Relaxed structures: F-43m ZnS(100) on P-31m PbSb2O6(10-12)

4 cells of ZnS(100) on 1 of PbSb2O6(10-12), with [010] along [1-210]; the film is strained by −0.9% and −1.1% in the plane and +1.2% along its normal. The learned potential PET-MAD placed the film on the substrate, for up to three pairs of terminations. DFT then relaxed up to 6 Å on each side of the interface, with the rest of the substrate held and the rest of the film rigid, and the same atoms of each slab alone.

The strained slab of F-43m ZnS(100) alone (28 S and 28 Zn atoms), relaxed in r2SCAN+rVV10:
56
Lattice="5.3133 0 0 0 10.6449 0 0 0 30.24" pbc="T T F"
Zn 2.933 3.805 6.705
Zn 2.932 9.128 6.704
S 4.422 2.317 6.913
S 1.448 5.296 6.916
S 4.422 7.639 6.912
S 1.448 10.618 6.915
Zn 2.938 1.143 8.318
Zn 0.279 3.805 8.318
Zn 2.938 6.466 8.318
Zn 0.279 9.127 8.317
S 1.619 2.486 9.69
S 4.253 5.125 9.69
S 1.618 7.808 9.69
S 4.254 10.447 9.691
Zn 0.28 1.144 11.035
Zn 0.28 6.466 11.035
Zn 2.936 3.805 11.056
Zn 2.936 9.127 11.056
S 4.263 2.473 12.402
S 1.606 5.134 12.402
S 4.263 7.795 12.402
S 1.606 10.457 12.402
Zn 2.934 1.142 13.762
Zn 0.278 3.804 13.762
Zn 2.934 6.465 13.762
Zn 0.278 9.126 13.762
S 1.606 2.473 15.121
S 4.263 5.134 15.121
S 1.606 7.795 15.121
S 4.263 10.457 15.121
Zn 0.278 1.142 16.481
Zn 2.934 3.804 16.481
Zn 0.278 6.465 16.481
Zn 2.934 9.126 16.481
S 4.263 2.473 17.84
S 1.606 5.134 17.84
S 4.263 7.795 17.84
S 1.606 10.457 17.84
Zn 2.933 1.143 19.178
Zn 0.277 3.804 19.199
Zn 2.933 6.466 19.178
Zn 0.277 9.127 19.199
S 1.616 2.462 20.553
S 4.25 5.146 20.553
S 1.616 7.785 20.553
S 4.25 10.469 20.553
Zn 0.273 1.145 21.92
Zn 2.931 3.806 21.92
Zn 0.273 6.468 21.92
Zn 2.931 9.128 21.92
S 4.42 2.635 23.326
S 1.447 4.98 23.323
S 4.42 7.957 23.326
S 1.447 10.303 23.323
Zn 2.934 1.146 23.536
Zn 2.934 6.469 23.536

The interface (48 O, 8 Pb, 28 S, 16 Sb and 28 Zn atoms), relaxed in r2SCAN+rVV10:
128
Lattice="5.3133 0 0 0 10.6449 0 0 0 51.2" pbc="T T F"
O 3.21 9.744 6.579
O 2.01 6.441 6.658
Sb 2.952 7.926 7.251
O 1.049 0.902 7.383
Pb 2.6 4.227 7.714
O 4.58 7.273 7.859
O 3.675 1.866 7.952
Sb 2.655 0.141 8.217
O 2.054 8.884 8.705
O 0.671 3.404 8.855
Sb 0.031 1.456 8.974
O 4.318 10.419 9.271
O 3.611 4.772 9.787
O 1.678 0.772 9.876
Pb 5.303 8.169 9.875
O 1.007 5.769 10.344
Sb 0 4.079 10.641
O 4.684 2.213 10.724
O 3.289 7.26 11.244
Sb 2.641 5.4 11.444
O 1.64 3.695 11.716
O 1.008 8.787 12.123
Pb 2.657 1.4 12.202
O 4.305 4.657 12.281
O 3.664 9.747 12.68
Sb 2.657 8.048 12.973
O 2.016 6.166 13.158
O 0.641 0.611 13.558
Sb 0 9.374 13.743
O 4.305 7.675 14.036
O 3.664 2.12 14.435
Pb 0 5.378 14.514
O 1.649 8.635 14.593
O 1.008 3.08 14.993
Sb 0 1.381 15.285
O 4.672 10.144 15.471
O 3.297 4.589 15.87
Sb 2.657 2.707 16.056
O 1.649 1.008 16.348
O 1.008 6.099 16.748
Pb 2.657 9.356 16.827
O 4.305 1.968 16.906
O 3.664 7.058 17.305
Sb 2.657 5.359 17.598
O 2.016 3.477 17.783
O 0.641 8.567 18.183
Sb 0 6.685 18.369
O 4.305 4.986 18.661
Pb 0 2.689 19.139
O 3.664 10.077 19.06
O 1.649 5.946 19.219
O 1.012 0.382 19.565
Sb 0.005 9.334 19.897
O 4.638 7.471 20.09
O 3.317 1.925 20.53
Sb 2.647 0.05 20.647
O 1.661 8.967 20.955
O 1.115 3.462 21.516
O 4.332 10.005 21.495
Pb 2.648 6.704 21.557
Sb 2.733 2.603 22.341
O 3.742 4.311 22.272
O 1.977 0.742 22.355
O 0.495 5.838 23.113
Sb 0.144 3.846 23.213
O 4.437 2.076 23.273
O 3.811 7.773 23.3
Pb 5.219 10.458 23.615
O 1.727 2.974 23.987
Sb 4.53 6.505 24.494
O 4.949 4.484 25.031
S 2.793 10.284 25.279
S 2.49 5.666 25.508
O 5.271 7.709 25.832
Zn 3.882 4.245 26.682
Zn 4.104 9.106 26.7
Zn 1.94 0.91 26.855
Zn 1.339 6.916 27
S 2.823 2.674 27.996
S 0.153 10.612 28.01
S 0.076 5.32 28.163
S 2.799 8.047 28.304
Zn 4.178 1.344 29.401
Zn 1.446 3.967 29.432
Zn 1.425 9.403 29.549
Zn 4.108 6.623 29.562
S 2.824 0.07 30.831
S 0.135 2.658 30.817
S 2.75 5.285 30.851
S 0.131 8.005 30.865
Zn 1.46 1.344 32.2
Zn 4.117 4.005 32.2
Zn 1.46 6.666 32.2
Zn 4.117 9.328 32.2
S 0.132 0.013 33.559
S 2.788 2.675 33.559
S 0.132 5.336 33.559
S 2.788 7.997 33.559
Zn 4.117 1.344 34.919
Zn 1.46 4.005 34.919
Zn 4.117 6.666 34.919
Zn 1.46 9.328 34.919
S 2.788 0.013 36.278
S 0.132 2.675 36.278
S 2.788 5.336 36.278
S 0.132 7.997 36.278
Zn 1.46 1.344 37.638
Zn 4.117 4.005 37.638
Zn 1.46 6.666 37.638
Zn 4.117 9.328 37.638
S 0.131 0.013 38.981
S 2.788 2.675 39.008
S 0.131 5.336 38.981
S 2.788 7.997 39.008
Zn 4.131 1.325 40.352
Zn 1.44 4.021 40.353
Zn 4.131 6.647 40.352
Zn 1.44 9.343 40.353
S 2.789 0.01 41.722
S 0.13 2.672 41.721
S 2.789 5.333 41.722
S 0.13 7.994 41.721
Zn 1.771 1.65 43.004
Zn 3.804 3.688 43.007
Zn 1.771 6.972 43.004
Zn 3.804 9.011 43.007
S 2.782 2.673 44.621
S 2.782 7.995 44.621

The strained slab of F-43m ZnS(100) alone (28 S and 28 Zn atoms), relaxed in r2SCAN+rVV10:
56
Lattice="5.3133 0 0 0 10.6449 0 0 0 33.6" pbc="T T F"
S 2.78 0.015 7.079
S 2.78 5.337 7.079
Zn 1.774 1.03 8.708
Zn 3.794 4.328 8.708
Zn 1.774 6.352 8.709
Zn 3.794 9.651 8.707
S 0.128 0.016 9.999
S 2.785 2.678 9.997
S 0.128 5.339 9.999
S 2.785 8.001 9.997
Zn 4.129 1.363 11.368
Zn 1.439 3.99 11.367
Zn 4.129 6.686 11.368
Zn 1.439 9.313 11.367
S 2.785 0.014 12.714
S 0.129 2.676 12.735
S 2.785 5.337 12.714
S 0.129 7.998 12.735
Zn 1.457 1.344 14.081
Zn 4.113 4.006 14.081
Zn 1.457 6.667 14.081
Zn 4.113 9.328 14.081
S 0.128 0.014 15.441
S 2.785 2.675 15.441
S 0.128 5.336 15.441
S 2.785 7.997 15.441
Zn 4.113 1.344 16.8
Zn 1.457 4.006 16.8
Zn 4.113 6.667 16.8
Zn 1.457 9.328 16.8
S 2.785 0.014 18.159
S 0.128 2.675 18.159
S 2.785 5.336 18.159
S 0.128 7.997 18.159
Zn 1.457 1.344 19.519
Zn 4.113 4.006 19.519
Zn 1.457 6.667 19.519
Zn 4.113 9.328 19.519
S 0.128 0.013 20.862
S 2.785 2.675 20.89
S 0.128 5.336 20.862
S 2.785 7.998 20.89
Zn 4.127 1.325 22.233
Zn 1.437 4.021 22.234
Zn 4.127 6.648 22.233
Zn 1.437 9.344 22.234
S 2.786 0.011 23.604
S 0.127 2.672 23.602
S 2.786 5.333 23.604
S 0.127 7.995 23.602
Zn 1.767 1.65 24.885
Zn 3.801 3.689 24.889
Zn 1.767 6.973 24.885
Zn 3.801 9.011 24.889
S 2.779 2.673 26.502
S 2.779 7.996 26.502
